Relaxed surfaces of VP2O7 (P-1)

Miller indices refer to the conventional cell with roughly a = 5.1 Å, b = 6.6 Å, c = 7.9 Å, alpha = 69.5°, beta = 87.6°, gamma = 88.1°. A slab's termination, or an adsorbate's site, needn't be the most stable one. Unless it was free, the lattice is the bulk crystal's, which may come from another functional.

A (001) slab (28 O, 8 P and 4 V atoms), relaxed in r2SCAN+U with the first 12 atoms held:
40
Lattice="6.6163 0 0 -0.3409 10.2149 0 0 0 21.7393" pbc="T T F"
P 0.159 1.146 8.349
P -0.012 6.253 8.349
O 5.203 1.365 8.439
O 5.032 6.472 8.439
O 1.971 3.587 9.437
O 1.801 8.694 9.437
O 0.613 1.263 9.801
O 0.443 6.37 9.801
O 3.998 3.485 10.799
O 3.827 8.593 10.799
P 2.425 3.704 10.889
P 2.255 8.812 10.889
O 4.92 1.061 5.905
O 4.75 6.168 5.905
P 4.178 1.304 7.131
P 4.008 6.412 7.131
O 3.387 2.616 7.249
O 3.217 7.723 7.249
O 3.15 0.164 7.502
O 0.763 2.294 7.532
O 2.98 5.271 7.502
O 0.593 7.401 7.532
V 1.963 3.77 7.656
V 1.792 8.878 7.656
O 0.33 4.909 7.756
O 0.16 10.017 7.756
O 2.084 5.049 11.483
O 1.913 10.157 11.483
V 0.621 1.079 11.581
V 0.451 6.187 11.581
O 1.82 2.558 11.708
O 6.053 4.68 11.732
O 1.65 7.666 11.708
O 5.883 9.788 11.732
O 5.813 2.229 11.987
O 5.643 7.336 11.985
P 5.025 3.544 12.105
P 4.854 8.651 12.105
O 4.285 3.785 13.334
O 4.116 8.891 13.334

A (001) slab with OH added as an adsorbate (1 H, 29 O, 8 P and 4 V atoms, net moment 1 μB), relaxed in r2SCAN+U with the first 14 atoms held:
42
Lattice="6.6163 0 0 -0.3409 10.2149 0 0 0 21.7393" pbc="T T F"
O 4.92 1.061 5.905
O 4.75 6.168 5.905
P 4.178 1.304 7.132
P 4.008 6.412 7.131
O 3.387 2.616 7.249
O 3.217 7.723 7.249
O 3.15 0.164 7.502
O 0.763 2.294 7.532
O 2.98 5.271 7.502
O 0.593 7.401 7.532
V 1.963 3.77 7.656
V 1.792 8.878 7.656
O 0.33 4.909 7.756
O 0.16 10.017 7.756
P 0.15 1.147 8.317
O 5.191 1.321 8.408
P 0 6.254 8.364
O 5.028 6.427 8.409
O 2.023 3.602 9.495
O 1.896 8.798 9.497
O 0.61 1.249 9.772
O 0.464 6.371 9.801
O 4.004 3.587 10.95
P 2.436 3.761 10.95
O 3.881 8.842 10.976
P 2.293 8.895 10.964
O 2.097 5.128 11.485
O 2.228 0.008 11.573
V 0.645 1.155 11.58
O 6.044 4.777 11.659
V 0.466 6.228 11.735
O 1.748 7.708 11.728
O 1.818 2.623 11.771
O 5.697 7.419 11.784
O 5.918 9.894 11.929
O 5.837 2.326 12.014
P 5.072 3.638 12.18
P 4.933 8.706 12.203
O 4.438 3.939 13.454
O 0.745 6.155 13.453
O 4.298 8.695 13.511
H 1.575 6.472 13.839

A (001) slab with OH added as an adsorbate (1 H, 29 O, 8 P and 4 V atoms, net moment 1 μB), relaxed in r2SCAN+U with the first 14 atoms held:
42
Lattice="6.6163 0 0 -0.3409 10.2149 0 0 0 21.7393" pbc="T T F"
O 4.92 1.061 5.905
O 4.75 6.168 5.905
P 4.178 1.304 7.132
P 4.008 6.412 7.131
O 3.387 2.616 7.249
O 3.217 7.723 7.249
O 3.15 0.164 7.502
O 0.763 2.294 7.532
O 2.98 5.271 7.502
O 0.593 7.401 7.532
V 1.963 3.77 7.656
V 1.792 8.878 7.656
O 0.33 4.909 7.756
O 0.16 10.017 7.756
P 0.149 1.147 8.315
O 5.191 1.321 8.408
P -0.001 6.254 8.363
O 5.027 6.427 8.408
O 2.001 3.601 9.494
O 1.901 8.792 9.496
O 0.606 1.246 9.773
O 0.456 6.387 9.802
O 3.99 3.55 10.938
P 2.427 3.748 10.948
O 3.872 8.799 10.991
P 2.284 8.886 10.966
O 2.101 5.12 11.483
O 2.229 0.005 11.567
V 0.626 1.144 11.578
O 6.042 4.75 11.562
V 0.462 6.221 11.73
O 1.711 7.708 11.725
O 1.803 2.615 11.77
O 5.681 7.382 11.863
O 5.916 9.865 11.907
O 5.83 2.313 12.03
P 5.08 3.647 12.147
P 4.922 8.695 12.221
O 4.455 3.985 13.419
O 0.745 6.06 13.439
O 4.293 8.739 13.531
H 1.64 5.978 13.805

A (001) slab with OH added as an adsorbate (1 H, 29 O, 8 P and 4 V atoms, net moment 1 μB), relaxed in r2SCAN+U with the first 14 atoms held:
42
Lattice="6.6163 0 0 -0.3409 10.2149 0 0 0 21.7393" pbc="T T F"
O 4.92 1.061 5.905
O 4.75 6.168 5.905
P 4.178 1.304 7.132
P 4.008 6.412 7.131
O 3.387 2.616 7.249
O 3.217 7.723 7.249
O 3.15 0.164 7.502
O 0.763 2.294 7.532
O 2.98 5.271 7.502
O 0.593 7.401 7.532
V 1.963 3.77 7.656
V 1.792 8.878 7.656
O 0.33 4.909 7.756
O 0.16 10.017 7.756
P 0.149 1.146 8.314
O 5.191 1.32 8.41
P -0.001 6.252 8.362
O 5.028 6.427 8.409
O 2.037 3.615 9.489
O 1.855 8.811 9.509
O 0.622 1.264 9.765
O 0.464 6.382 9.799
O 4.004 3.505 10.961
P 2.436 3.744 10.955
O 3.815 8.735 10.991
P 2.239 8.867 10.979
O 6.095 4.649 11.478
O 2.131 5.123 11.492
V 0.624 1.124 11.567
O 1.862 10.212 11.599
V 0.436 6.203 11.722
O 1.633 7.713 11.748
O 1.802 2.624 11.772
O 5.915 9.751 11.791
O 5.625 7.28 11.855
O 5.848 2.228 12.021
P 5.124 3.613 12.129
P 4.913 8.654 12.189
O 4.565 3.939 13.433
O 0.688 5.987 13.428
O 4.311 8.704 13.511
H 1.527 5.651 13.779

A (001) slab (28 O, 8 P and 4 V atoms), relaxed in r2SCAN+U with the first 14 atoms held:
40
Lattice="6.6163 0 0 -0.3409 10.2149 0 0 0 21.7393" pbc="T T F"
O 4.92 1.061 5.905
O 4.75 6.168 5.905
P 4.178 1.304 7.132
P 4.008 6.412 7.131
O 3.387 2.616 7.249
O 3.217 7.723 7.249
O 3.15 0.164 7.502
O 0.763 2.294 7.532
O 2.98 5.271 7.502
O 0.593 7.401 7.532
V 1.963 3.77 7.656
V 1.792 8.878 7.656
O 0.33 4.909 7.756
O 0.16 10.017 7.756
P 0.151 1.145 8.324
P -0.02 6.252 8.323
O 5.192 1.319 8.408
O 5.021 6.426 8.408
O 2.05 3.668 9.513
O 1.904 8.771 9.509
O 0.633 1.278 9.761
O 0.463 6.402 9.758
O 4.007 3.532 11
P 2.439 3.722 10.993
O 3.857 8.649 11.011
P 2.284 8.834 10.993
V 0.633 1.073 11.569
O 6.136 4.567 11.63
O 2.081 5.088 11.584
V 0.477 6.183 11.561
O 1.919 10.197 11.574
O 5.975 9.676 11.713
O 1.811 2.588 11.777
O 1.659 7.695 11.772
O 5.841 2.136 11.99
O 5.682 7.234 11.999
P 5.136 3.538 12.187
P 4.963 8.627 12.217
O 4.556 3.749 13.502
O 4.363 8.804 13.528

A (001) slab with O added as an adsorbate (29 O, 8 P and 4 V atoms), relaxed in r2SCAN+U with the first 14 atoms held:
41
Lattice="6.6163 0 0 -0.3409 10.2149 0 0 0 21.7393" pbc="T T F"
O 4.92 1.061 5.905
O 4.75 6.168 5.905
P 4.178 1.304 7.132
P 4.008 6.412 7.131
O 3.387 2.616 7.249
O 3.217 7.723 7.249
O 3.15 0.164 7.502
O 0.763 2.294 7.532
O 2.98 5.271 7.502
O 0.593 7.401 7.532
V 1.963 3.77 7.656
V 1.792 8.878 7.656
O 0.33 4.909 7.756
O 0.16 10.017 7.756
P -0.041 6.254 8.264
P 0.178 1.145 8.4
O 5.196 1.318 8.399
O 5.018 6.43 8.413
O 2.031 3.728 9.521
O 1.889 8.696 9.51
O 0.647 1.272 9.801
O 0.407 6.375 9.761
O 4.011 3.742 10.99
P 2.431 3.779 10.989
O 3.838 8.58 11.013
P 2.279 8.831 10.978
V 0.451 6.225 11.482
O 5.931 9.737 11.541
O 2.027 5.159 11.565
O 1.968 10.174 11.568
O 6.131 4.748 11.739
O 1.614 7.664 11.747
O 5.814 2.279 11.79
O 1.888 2.639 11.8
V 0.689 1.083 11.912
O 5.704 7.282 11.93
P 5.118 3.573 12.175
P 4.987 8.701 12.164
O 0.736 0.959 13.457
O 4.577 3.804 13.504
O 4.46 8.857 13.506

A (001) slab with O added as an adsorbate (29 O, 8 P and 4 V atoms), relaxed in r2SCAN+U with the first 14 atoms held:
41
Lattice="6.6163 0 0 -0.3409 10.2149 0 0 0 21.7393" pbc="T T F"
O 4.92 1.061 5.905
O 4.75 6.168 5.905
P 4.178 1.304 7.132
P 4.008 6.412 7.131
O 3.387 2.616 7.249
O 3.217 7.723 7.249
O 3.15 0.164 7.502
O 0.763 2.294 7.532
O 2.98 5.271 7.502
O 0.593 7.401 7.532
V 1.963 3.77 7.656
V 1.792 8.878 7.656
O 0.33 4.909 7.756
O 0.16 10.017 7.756
P -0.022 6.254 8.312
P 0.179 1.145 8.394
O 5.195 1.313 8.397
O 5.02 6.43 8.408
O 2.123 3.678 9.504
O 1.816 8.734 9.515
O 0.635 1.271 9.808
O 0.433 6.357 9.77
O 3.8 8.699 10.948
P 2.544 3.82 10.956
O 4.125 3.787 10.977
P 2.23 8.89 10.965
O 2.136 5.168 11.531
O 2.271 0.019 11.558
V 0.536 6.231 11.565
O 5.839 9.919 11.63
O 5.93 2.387 11.824
O 2.011 2.671 11.79
O 1.631 7.746 11.798
V 0.779 1.239 11.94
O 5.622 7.395 11.902
O 6.158 4.827 11.983
P 4.976 8.747 12.036
P 5.144 3.628 12.242
O 4.423 8.999 13.429
O 0.837 1.067 13.483
O 4.475 3.701 13.528

A (001) slab (28 O, 8 P and 4 V atoms, net moment 2 μB), relaxed in r2SCAN+U with the first 14 atoms held:
40
Lattice="6.6163 0 0 -0.3409 10.2149 0 0 0 21.7393" pbc="T T F"
O 4.92 1.061 5.905
O 4.75 6.168 5.905
P 4.178 1.304 7.132
P 4.008 6.412 7.131
O 3.387 2.616 7.249
O 3.217 7.723 7.249
O 3.15 0.164 7.502
O 0.763 2.294 7.532
O 2.98 5.271 7.502
O 0.593 7.401 7.532
V 1.963 3.77 7.656
V 1.792 8.878 7.656
O 0.33 4.909 7.756
O 0.16 10.017 7.756
P -0.04 6.255 8.27
P 0.164 1.146 8.374
O 5.19 1.318 8.398
O 5.017 6.428 8.411
O 2.096 3.694 9.512
O 1.919 8.709 9.511
O 0.606 1.286 9.787
O 0.409 6.383 9.758
O 4.085 3.719 10.995
P 2.503 3.792 10.986
O 3.883 8.566 11.012
P 2.324 8.822 10.985
O 2.106 5.189 11.509
V 0.492 6.218 11.483
O 2.003 10.155 11.589
V 0.716 1.123 11.716
O 1.644 7.659 11.744
O 1.933 2.679 11.817
O 6.217 4.72 11.751
O 5.93 9.706 11.843
O 5.735 7.234 11.955
O 5.817 2.295 12.118
P 5.133 3.634 12.254
P 4.962 8.619 12.25
O 4.513 4.046 13.504
O 4.307 8.614 13.547

A (001) slab with O2H added as an adsorbate (1 H, 30 O, 8 P and 4 V atoms, net moment 1 μB), relaxed in r2SCAN+U with the first 14 atoms held:
43
Lattice="6.6163 0 0 -0.3409 10.2149 0 0 0 21.7393" pbc="T T F"
O 4.92 1.061 5.905
O 4.75 6.168 5.905
P 4.178 1.304 7.132
P 4.008 6.412 7.131
O 3.387 2.616 7.249
O 3.217 7.723 7.249
O 3.15 0.164 7.502
O 0.763 2.294 7.532
O 2.98 5.271 7.502
O 0.593 7.401 7.532
V 1.963 3.77 7.656
V 1.792 8.878 7.656
O 0.33 4.909 7.756
O 0.16 10.017 7.756
P 0.159 1.148 8.347
P -0.021 6.255 8.323
O 5.192 1.318 8.405
O 5.018 6.427 8.405
O 2.085 3.675 9.503
O 1.939 8.699 9.495
O 0.608 1.266 9.787
O 0.42 6.371 9.78
O 4.06 3.726 11.002
P 2.483 3.795 10.97
O 3.905 8.706 11.009
P 2.328 8.849 10.961
O 1.971 10.205 11.507
O 2.061 5.114 11.574
V 0.467 6.262 11.595
V 0.718 1.136 11.652
O 1.918 2.599 11.73
O 1.703 7.705 11.763
O 5.93 9.904 11.835
O 5.877 2.347 11.929
O 6.083 4.821 11.942
O 5.715 7.455 12.131
P 5.105 3.611 12.257
P 4.934 8.764 12.274
O 4.434 3.73 13.546
O 4.248 9.026 13.535
O 1.112 0.925 13.703
O 2.354 1.249 13.998
H 2.507 0.855 14.883

A (001) slab with O2H added as an adsorbate (1 H, 30 O, 8 P and 4 V atoms, net moment 1 μB), relaxed in r2SCAN+U with the first 14 atoms held:
43
Lattice="6.6163 0 0 -0.3409 10.2149 0 0 0 21.7393" pbc="T T F"
O 4.92 1.061 5.905
O 4.75 6.168 5.905
P 4.178 1.304 7.132
P 4.008 6.412 7.131
O 3.387 2.616 7.249
O 3.217 7.723 7.249
O 3.15 0.164 7.502
O 0.763 2.294 7.532
O 2.98 5.271 7.502
O 0.593 7.401 7.532
V 1.963 3.77 7.656
V 1.792 8.878 7.656
O 0.33 4.909 7.756
O 0.16 10.017 7.756
P -0.021 6.254 8.315
P 0.166 1.147 8.361
O 5.196 1.318 8.408
O 5.02 6.429 8.408
O 2.088 3.685 9.499
O 1.855 8.709 9.497
O 0.615 1.281 9.801
O 0.445 6.355 9.768
O 4.049 3.694 11.011
P 2.466 3.789 10.97
O 3.825 8.685 10.974
P 2.26 8.861 10.958
O 2.26 0.024 11.476
O 2.074 5.123 11.569
V 0.461 6.247 11.573
O 5.876 9.863 11.637
V 0.661 1.127 11.714
O 1.878 2.611 11.726
O 1.636 7.732 11.78
O 5.844 2.273 11.893
O 6.109 4.752 11.898
O 5.663 7.409 12.008
P 5.107 3.59 12.238
P 4.922 8.744 12.181
O 0.974 0.976 13.473
O 4.315 9.018 13.477
O 4.493 3.68 13.553
O 2.255 1.073 13.949
H 2.148 0.746 14.858

A (001) slab with O2H added as an adsorbate (1 H, 30 O, 8 P and 4 V atoms, net moment 1 μB), relaxed in r2SCAN+U with the first 14 atoms held:
43
Lattice="6.6163 0 0 -0.3409 10.2149 0 0 0 21.7393" pbc="T T F"
O 4.92 1.061 5.905
O 4.75 6.168 5.905
P 4.178 1.304 7.132
P 4.008 6.412 7.131
O 3.387 2.616 7.249
O 3.217 7.723 7.249
O 3.15 0.164 7.502
O 0.763 2.294 7.532
O 2.98 5.271 7.502
O 0.593 7.401 7.532
V 1.963 3.77 7.656
V 1.792 8.878 7.656
O 0.33 4.909 7.756
O 0.16 10.017 7.756
P -0.022 6.254 8.316
P 0.172 1.147 8.364
O 5.2 1.319 8.409
O 5.02 6.43 8.408
O 2.041 3.696 9.495
O 1.875 8.705 9.492
O 0.64 1.261 9.8
O 0.432 6.341 9.778
P 2.482 3.811 10.945
O 4.068 3.794 10.912
O 3.857 8.707 10.964
P 2.286 8.868 10.951
O 2.287 0.02 11.481
O 2.047 5.119 11.574
V 0.465 6.266 11.587
V 0.671 1.131 11.715
O 1.972 2.607 11.719
O 5.89 9.901 11.744
O 5.875 2.34 11.772
O 1.666 7.728 11.764
O 6.068 4.799 12.012
O 5.687 7.444 12.014
P 5.082 3.594 12.176
P 4.91 8.751 12.209
O 1.056 1.125 13.443
O 4.326 3.52 13.425
H 2.605 2.177 13.516
O 4.259 8.992 13.486
O 2.124 1.559 14.131

A (001) slab with O2H added as an adsorbate (1 H, 30 O, 8 P and 4 V atoms, net moment 1 μB), relaxed in r2SCAN+U with the first 14 atoms held:
43
Lattice="6.6163 0 0 -0.3409 10.2149 0 0 0 21.7393" pbc="T T F"
O 4.92 1.061 5.905
O 4.75 6.168 5.905
P 4.178 1.304 7.132
P 4.008 6.412 7.131
O 3.387 2.616 7.249
O 3.217 7.723 7.249
O 3.15 0.164 7.502
O 0.763 2.294 7.532
O 2.98 5.271 7.502
O 0.593 7.401 7.532
V 1.963 3.77 7.656
V 1.792 8.878 7.656
O 0.33 4.909 7.756
O 0.16 10.017 7.756
P -0.023 6.254 8.321
P 0.164 1.145 8.351
O 5.196 1.316 8.409
O 5.018 6.429 8.405
O 2.148 3.658 9.497
O 1.809 8.743 9.502
O 0.637 1.302 9.781
O 0.42 6.358 9.78
O 3.839 8.594 10.884
P 2.285 8.822 10.942
O 4.109 3.67 11.024
P 2.511 3.782 10.976
O 2.112 5.132 11.534
O 5.926 9.766 11.528
O 1.986 10.197 11.539
V 0.455 6.244 11.592
V 0.698 1.135 11.653
O 1.948 2.62 11.766
O 1.639 7.716 11.776
O 6.158 4.714 11.928
O 5.913 2.24 11.996
O 5.654 7.374 12.103
P 4.934 8.749 12.109
P 5.137 3.575 12.274
O 4.198 9.122 13.323
H 2.745 0.038 13.368
O 1.072 0.858 13.633
O 4.496 3.665 13.574
O 2.171 0.362 14.129

A (001) slab with O2H added as an adsorbate (1 H, 30 O, 8 P and 4 V atoms, net moment 1 μB), relaxed in r2SCAN+U with the first 14 atoms held:
43
Lattice="6.6163 0 0 -0.3409 10.2149 0 0 0 21.7393" pbc="T T F"
O 4.92 1.061 5.905
O 4.75 6.168 5.905
P 4.178 1.304 7.132
P 4.008 6.412 7.131
O 3.387 2.616 7.249
O 3.217 7.723 7.249
O 3.15 0.164 7.502
O 0.763 2.294 7.532
O 2.98 5.271 7.502
O 0.593 7.401 7.532
V 1.963 3.77 7.656
V 1.792 8.878 7.656
O 0.33 4.909 7.756
O 0.16 10.017 7.756
P 0.162 1.148 8.349
P -0.021 6.254 8.325
O 5.193 1.317 8.406
O 5.019 6.428 8.406
O 2.101 3.657 9.499
O 1.886 8.735 9.504
O 0.626 1.268 9.783
O 0.42 6.369 9.782
O 3.927 8.656 10.91
P 2.353 8.816 10.948
O 4.102 3.691 10.975
P 2.521 3.77 10.963
O 2.094 5.088 11.563
V 0.488 6.238 11.599
O 2.028 10.164 11.569
V 0.748 1.12 11.654
O 1.975 2.565 11.726
O 5.968 9.858 11.747
O 1.734 7.674 11.754
O 6.113 4.8 11.931
O 5.925 2.33 11.971
O 5.715 7.435 12.141
P 4.948 8.756 12.194
P 5.127 3.594 12.254
H 2.739 0.119 13.395
O 4.177 9.099 13.39
O 4.423 3.736 13.518
O 1.098 0.984 13.71
O 2.21 0.476 14.17

A (001) slab (28 O, 8 P and 4 V atoms), relaxed in r2SCAN+U with the first 14 atoms held:
40
Lattice="6.6163 0 0 -0.3409 10.2149 0 0 0 21.7393" pbc="T T F"
O 4.92 1.061 5.905
O 4.75 6.168 5.905
P 4.178 1.304 7.132
P 4.008 6.412 7.131
O 3.387 2.616 7.249
O 3.217 7.723 7.249
O 3.15 0.164 7.502
O 0.763 2.294 7.532
O 2.98 5.271 7.502
O 0.593 7.401 7.532
V 1.963 3.77 7.656
V 1.792 8.878 7.656
O 0.33 4.909 7.756
O 0.16 10.017 7.756
P 0.152 1.147 8.325
P -0.018 6.254 8.325
O 5.192 1.319 8.407
O 5.021 6.427 8.406
O 2.08 3.649 9.505
O 1.91 8.756 9.505
O 0.622 1.262 9.767
O 0.45 6.37 9.768
O 4.065 3.683 10.99
P 2.485 3.775 10.977
O 3.895 8.79 10.99
P 2.315 8.882 10.978
V 0.661 1.163 11.585
O 2.077 5.104 11.563
V 0.49 6.271 11.585
O 1.907 10.211 11.563
O 1.909 2.588 11.75
O 1.739 7.695 11.75
O 6.087 4.832 11.896
O 5.917 9.939 11.897
O 5.898 2.371 12.005
O 5.727 7.478 12.009
P 5.099 3.651 12.261
P 4.928 8.759 12.263
O 4.414 3.815 13.531
O 4.242 8.925 13.532
